Relaxed surfaces of DyMn6Sn6 (P6/mmm)

Miller indices refer to the conventional cell with roughly a = 5.7 Å, c = 9.2 Å. A slab's termination, or an adsorbate's site, needn't be the most stable one. Unless it was free, the lattice is the bulk crystal's, which may come from another functional.

A (0001) slab with N added as an adsorbate (Dy2Mn12NSn12, net moment 2.4 μB), relaxed in RPBE with the first 12 atoms held:
27
Lattice="5.5811 0 0 0 9.6564 0 0 0 22.9975" pbc="T T F"
Sn 2.791 1.681 6.282
Sn 0 3.31 6.32
Sn 0 6.509 6.282
Sn 2.791 8.138 6.32
Sn 0 0.026 7.909
Sn 2.791 4.854 7.909
Mn 1.39 2.48 8.737
Mn 4.191 2.48 8.737
Mn 1.4 7.309 8.737
Mn 4.181 7.309 8.737
Mn 2.791 0.077 8.751
Mn 0 4.905 8.751
Dy 0 0.093 11.048
Sn 2.791 1.707 10.99
Sn 0 3.298 11.028
Dy 2.791 4.903 11.024
Sn 0 6.521 11.042
Sn 2.791 8.118 10.994
Mn 2.791 0.123 13.283
Mn 1.414 2.508 13.338
Mn 4.167 2.507 13.339
Mn 1.372 7.402 13.338
Mn 4.209 7.402 13.338
Mn 0 4.895 13.412
Sn 0 0.105 14.24
N 2.79 1.683 14.224
Sn 2.791 5.061 14.207
